Relaxed structures: P21/c Bi2O3(010) on P63/mmc WSe2(0001)

2 cells of Bi2O3(010) on 8 of WSe2(0001), with [100] along [1-100]; the film is strained by −2.5% and −4.1% in the plane and +3.5% along its normal. The learned potential PET-MAD placed the film on the substrate, for up to three pairs of terminations. DFT then relaxed up to 6 Å on each side of the interface, with the rest of the substrate held and the rest of the film rigid, and the same atoms of each slab alone.

The interface (40 Bi, 60 O, 64 Se and 32 W atoms), relaxed in r2SCAN+rVV10:
196
Lattice="0 5.7146 0 -13.1973 0 0 0 0 60.48" pbc="T T F"
Se -11.541 0.946 7.19
Se -8.242 0.946 7.19
Se -4.942 0.946 7.19
Se -1.643 0.946 7.19
Se -13.191 3.803 7.19
Se -9.892 3.803 7.19
Se -6.592 3.803 7.19
Se -3.293 3.803 7.19
W -13.194 1.898 8.853
W -9.894 1.898 8.853
W -6.595 1.898 8.853
W -3.296 1.898 8.853
W -11.544 4.755 8.853
W -8.245 4.755 8.853
W -4.945 4.755 8.853
W -1.646 4.755 8.853
Se -11.544 0.945 10.514
Se -8.245 0.945 10.514
Se -4.945 0.945 10.514
Se -1.646 0.945 10.514
Se -13.193 3.803 10.514
Se -9.894 3.803 10.514
Se -6.595 3.803 10.514
Se -3.296 3.803 10.514
Se -9.898 1.905 13.83
Se -6.599 1.905 13.83
Se -3.299 1.905 13.83
Se 0 1.905 13.83
Se -11.548 4.762 13.83
Se -8.248 4.762 13.83
Se -4.949 4.762 13.83
Se -1.65 4.762 13.83
W -11.548 0.952 15.496
W -8.248 0.952 15.496
W -4.949 0.952 15.496
W -1.65 0.952 15.496
W -9.898 3.81 15.496
W -6.599 3.81 15.496
W -3.299 3.81 15.496
W 0 3.81 15.496
Se -9.898 1.905 17.162
Se -6.599 1.905 17.162
Se -3.299 1.905 17.162
Se 0 1.905 17.162
Se -11.548 4.762 17.162
Se -8.248 4.762 17.162
Se -4.949 4.762 17.162
Se -1.65 4.762 17.162
Se -11.548 0.952 20.372
Se -8.248 0.952 20.372
Se -4.949 0.952 20.372
Se -1.65 0.952 20.372
Se -9.898 3.81 20.372
Se -6.599 3.81 20.372
Se -3.299 3.81 20.372
Se 0 3.81 20.372
W -9.898 1.905 22.038
W -6.599 1.905 22.038
W -3.299 1.905 22.038
W 0 1.905 22.038
W -11.548 4.762 22.038
W -8.248 4.762 22.038
W -4.949 4.762 22.038
W -1.65 4.762 22.038
Se -11.548 0.952 23.704
Se -8.248 0.952 23.704
Se -4.949 0.952 23.704
Se -1.65 0.952 23.704
Se -9.898 3.81 23.704
Se -6.599 3.81 23.704
Se -3.299 3.81 23.704
Se 0 3.81 23.704
Se -6.612 2.049 27.019
Se -13.192 2.057 26.999
Se -9.902 2.051 27.027
Se -3.313 2.054 26.995
Se -11.545 4.914 27.012
Se -8.255 4.907 27.022
Se -4.967 4.906 27.005
Se -1.654 4.914 27
W -11.562 1.099 28.685
W -8.253 1.094 28.691
W -4.951 1.093 28.671
W -1.653 1.123 28.657
W -13.195 3.959 28.668
W -9.906 3.962 28.688
W -6.605 3.957 28.687
W -3.314 3.956 28.663
Se -6.588 2.048 30.341
Se -3.301 2.056 30.337
Se -0.015 2.06 30.348
Se -1.659 4.935 30.29
Se -9.914 2.055 30.35
Se -11.563 4.911 30.358
Se -8.252 4.9 30.36
Se -4.949 4.909 30.352
O -0.527 0.223 33.314
O -7.082 3.141 33.315
Bi -8.018 1.246 33.455
Bi -1.48 4.048 33.505
O -13.041 3.153 34.43
O -6.428 0.337 34.455
Bi -10.71 3.211 34.519
Bi -4.105 0.338 34.563
O -2.405 2.186 34.814
O -8.995 5.082 34.755
O -11.307 1.214 35.09
O -4.713 4.067 35.147
Bi -0.39 1.161 35.193
Bi -7.002 4.053 35.205
O -8.802 2.089 35.266
O -2.195 4.912 35.336
Bi -9.839 0.292 36.443
O -10.935 4.011 36.446
O -4.349 1.136 36.489
Bi -3.239 3.131 36.502
O -1.025 2.644 37.486
O -7.631 5.509 37.487
Bi -6.624 1.728 37.597
Bi -0.024 4.585 37.599
O -8.169 2.627 38.825
Bi -10.476 2.722 38.781
O -1.568 5.485 38.819
Bi -3.881 5.579 38.78
O -12.188 0.736 38.873
O -5.589 3.594 38.873
O -5.824 0.888 39.385
O -12.423 3.745 39.385
Bi -0.935 1.739 39.502
O -3.233 1.824 39.471
Bi -7.533 4.596 39.502
O -9.832 4.682 39.471
Bi -4.822 2.738 40.681
Bi -11.421 5.595 40.681
O -10.391 1.843 40.804
O -3.792 4.701 40.804
O -0.493 0.414 41.618
O -7.091 3.271 41.618
Bi -8.12 1.308 41.744
Bi -1.522 4.165 41.744
Bi -4.231 0.311 42.923
Bi -10.829 3.169 42.923
O -6.533 0.399 42.959
O -2.521 2.316 43.041
O -13.131 3.257 42.959
O -9.12 5.173 43.041
O -11.476 1.222 43.636
O -8.889 2.165 43.551
O -4.877 4.08 43.636
O -2.29 5.022 43.551
Bi -0.576 1.31 43.669
Bi -7.175 4.167 43.669
Bi -9.886 0.312 44.849
Bi -3.287 3.169 44.849
O -4.32 1.207 44.975
O -10.919 4.064 44.975
O -1.02 2.635 45.785
O -7.619 5.492 45.785
Bi -6.587 1.74 45.912
Bi -13.185 4.597 45.912
Bi -10.476 2.738 47.09
O -8.177 2.652 47.116
O -1.579 5.509 47.116
Bi -3.877 5.596 47.09
O -12.188 0.736 47.209
O -5.589 3.594 47.209
O -5.824 0.888 47.721
O -12.423 3.745 47.721
Bi -0.935 1.739 47.838
O -3.233 1.824 47.807
Bi -7.533 4.596 47.838
O -9.832 4.682 47.807
Bi -4.797 2.747 49.001
Bi -11.395 5.604 49.001
O -10.385 1.823 49.104
O -3.787 4.68 49.104
O -0.463 0.47 50.102
Bi -8.172 1.317 50.143
O -7.062 3.327 50.102
Bi -1.573 4.175 50.143
O -6.63 0.367 51.377
Bi -4.362 0.431 51.394
O -2.574 2.41 51.361
O -0.032 3.224 51.377
Bi -10.96 3.288 51.394
O -9.173 5.267 51.361
O -8.952 2.275 51.847
O -2.353 5.132 51.847
Bi -0.662 1.265 52.047
Bi -7.261 4.122 52.047
O -11.528 1.302 52.163
O -4.929 4.159 52.163
Bi -9.968 0.359 53.179
Bi -3.369 3.216 53.179
O -4.343 1.368 53.281
O -10.941 4.225 53.281

The strained slab of P21/c Bi2O3(010) alone (40 Bi and 60 O atoms), relaxed in r2SCAN+rVV10:
100
Lattice="0 5.7146 0 -13.1973 0 0 0 0 33.6" pbc="T T F"
O -0.468 0.264 6.826
O -7.067 3.122 6.826
Bi -8.03 1.26 6.93
Bi -1.431 4.118 6.93
O -6.472 0.337 7.954
O -13.07 3.194 7.955
Bi -4.136 0.365 8.052
Bi -10.734 3.223 8.052
O -2.434 2.231 8.251
O -9.033 5.088 8.251
Bi -0.434 1.201 8.709
O -11.353 1.257 8.692
O -8.827 2.083 8.739
Bi -7.033 4.058 8.708
O -4.755 4.114 8.692
O -2.228 4.94 8.739
Bi -9.832 0.31 9.957
O -4.335 1.174 9.977
Bi -3.233 3.168 9.956
O -10.934 4.031 9.977
O -1.006 2.664 10.993
O -7.604 5.521 10.993
Bi -6.604 1.742 11.103
Bi -0.005 4.599 11.103
O -8.15 2.643 12.329
Bi -10.458 2.738 12.284
O -1.551 5.5 12.329
Bi -3.859 5.595 12.284
O -12.168 0.752 12.376
O -5.569 3.61 12.376
O -5.804 0.904 12.889
O -12.402 3.761 12.889
O -3.213 1.84 12.974
Bi -0.914 1.755 13.006
Bi -7.513 4.612 13.006
O -9.811 4.697 12.974
Bi -4.802 2.754 14.185
Bi -11.401 5.611 14.185
O -10.37 1.859 14.307
O -3.772 4.716 14.307
O -0.472 0.43 15.122
O -7.071 3.287 15.122
Bi -8.1 1.323 15.248
Bi -1.501 4.181 15.248
Bi -4.21 0.327 16.427
Bi -10.809 3.184 16.427
O -6.512 0.415 16.463
O -2.501 2.332 16.544
O -13.111 3.272 16.463
O -9.099 5.189 16.544
O -11.455 1.238 17.139
O -8.868 2.18 17.055
O -4.857 4.096 17.139
O -2.27 5.038 17.055
Bi -0.555 1.325 17.173
Bi -7.154 4.183 17.173
Bi -9.865 0.328 18.353
Bi -3.267 3.185 18.353
O -4.3 1.223 18.479
O -10.898 4.08 18.479
O -1 2.651 19.289
O -7.599 5.508 19.289
Bi -6.566 1.755 19.415
Bi -13.165 4.613 19.415
O -8.157 2.668 20.62
Bi -10.456 2.754 20.594
O -1.558 5.525 20.62
Bi -3.857 5.611 20.594
O -12.168 0.752 20.712
O -5.569 3.61 20.712
O -5.804 0.904 21.225
O -12.402 3.761 21.225
O -3.213 1.84 21.31
Bi -0.914 1.755 21.342
Bi -7.513 4.612 21.342
O -9.811 4.697 21.31
Bi -4.776 2.762 22.505
Bi -11.375 5.62 22.505
O -10.365 1.839 22.608
O -3.766 4.696 22.608
O -0.443 0.486 23.606
Bi -8.152 1.333 23.646
O -7.041 3.343 23.606
Bi -1.553 4.191 23.646
O -6.61 0.383 24.881
Bi -4.341 0.447 24.898
O -2.554 2.425 24.865
O -0.011 3.24 24.881
Bi -10.94 3.304 24.898
O -9.152 5.283 24.865
O -8.932 2.291 25.351
O -2.333 5.148 25.351
Bi -0.642 1.281 25.55
Bi -7.24 4.138 25.55
O -11.507 1.318 25.667
O -4.909 4.175 25.667
Bi -9.947 0.375 26.682
Bi -3.349 3.232 26.682
O -4.322 1.383 26.785
O -10.921 4.241 26.785
